Relaxed structures: In5Sn

One point defect at a time was put into In5Sn: In vacancy (next to 9 In and 3 Sn); In vacancy (next to 10 In and 2 Sn); Sn vacancy. The perfect cell has 24 atoms. Its lattice was held, and the atoms relaxed.

In5Sn (R32), relaxed in PBEsol (our DFT code):
{"group": "R32", "cell": {"a": 5.711, "c": 16.459}, "sites": [["In", "6c", 0, 0, 0.169], ["In", "9d", 0, 0.6694, 0], ["Sn", "3b", 0, 0, 0.5]]}

In5Sn (R32), relaxed in r2SCAN (VASP):
{"group": "R32", "cell": {"a": 5.648, "c": 17.41}, "sites": [["In", "6c", 0, 0, 0.1712], ["In", "9d", 0, 0.6671, 0], ["Sn", "3b", 0, 0, 0.5]]}

A neutral In vacancy (next to 9 In and 3 Sn) in In5Sn (R32), 24-atom cell, relaxed in PBEsol (our DFT code):
{"group": "R3", "cell": {"a": 11.423, "c": 16.459}, "sites": [["In", "3a", 0, 0, 0.8316], ["In", "9b", 0.0011, 0.6708, 0.6671], ["In", "9b", 0.006, 0.5023, 0.1677], ["In", "9b", 0.0138, 0.508, 0.8302], ["In", "9b", 0.1639, 0.0021, 0.0065], ["In", "9b", 0.1659, 0.0056, 0.3274], ["In", "9b", 0.1662, 0.4948, 0.3317], ["Sn", "3a", 0, 0, 0.4969], ["Sn", "9b", 0.0081, 0.5025, 0.504]]}

A neutral In vacancy (next to 9 In and 3 Sn) in In5Sn (R32), 24-atom cell, relaxed in r2SCAN (VASP):
{"group": "R3", "cell": {"a": 11.296, "c": 17.41}, "sites": [["In", "3a", 0, 0, 0.8259], ["In", "9b", 0.0008, 0.1663, 0.0058], ["In", "9b", 0.0015, 0.6704, 0.6697], ["In", "9b", 0.0096, 0.5068, 0.1723], ["In", "9b", 0.0175, 0.5101, 0.8282], ["In", "9b", 0.1654, 0.0022, 0.3247], ["In", "9b", 0.1668, 0.4978, 0.3316], ["Sn", "3a", 0, 0, 0.4937], ["Sn", "9b", 0.012, 0.5017, 0.5054]]}

A neutral In vacancy (next to 10 In and 2 Sn) in In5Sn (R32), 24-atom cell, relaxed in PBEsol (our DFT code):
23
Lattice="-5.7115 3.2975 -5.4863 0 6.595 5.4863 5.7115 3.2975 -5.4863" pbc="T T T"
Sn -2.826 4.946 -8.229
Sn -0.007 9.85 -8.158
In 0.032 6.616 -8.099
In -1.901 3.306 -5.479
In -4.763 4.947 -5.465
In 0.938 4.972 -5.52
In -1.867 9.865 -5.533
In 0.938 11.516 -5.453
In -1.867 6.622 -5.44
In 3.768 6.629 -5.444
In 0.032 9.871 -2.874
In 2.841 4.91 -2.785
Sn -0.007 6.637 -2.814
In 2.822 8.224 -2.81
Sn -2.806 1.649 -2.743
In 0.001 3.325 -2.711
In -2.889 4.967 -2.676
In -2.871 8.28 -2.701
In 0.955 4.946 0
In -1.944 6.561 -0.043
In 0.949 8.243 -0.021
In 3.811 9.885 -0.007
In 0.001 6.568 2.711

A neutral Sn vacancy in In5Sn (R32), 24-atom cell, relaxed in PBEsol (our DFT code):
{"group": "R32", "cell": {"a": 11.423, "c": 16.459}, "sites": [["In", "6c", 0, 0, 0.1681], ["In", "9d", 0, 0.1677, 0], ["In", "9d", 0, 0.6689, 0], ["In", "18f", 0.0008, 0.1644, 0.3381], ["In", "18f", 0.0057, 0.5018, 0.1648], ["Sn", "9e", 0, 0.5006, 0.5]]}

A neutral Sn vacancy in In5Sn (R32), 24-atom cell, relaxed in r2SCAN (VASP):
{"group": "R32", "cell": {"a": 11.296, "c": 17.41}, "sites": [["In", "6c", 0, 0, 0.1694], ["In", "9d", 0, 0.1671, 0], ["In", "9d", 0, 0.6691, 0], ["In", "18f", 0.0001, 0.1652, 0.6611], ["In", "18f", 0.0066, 0.5012, 0.1648], ["Sn", "9e", 0, 0.5034, 0.5]]}
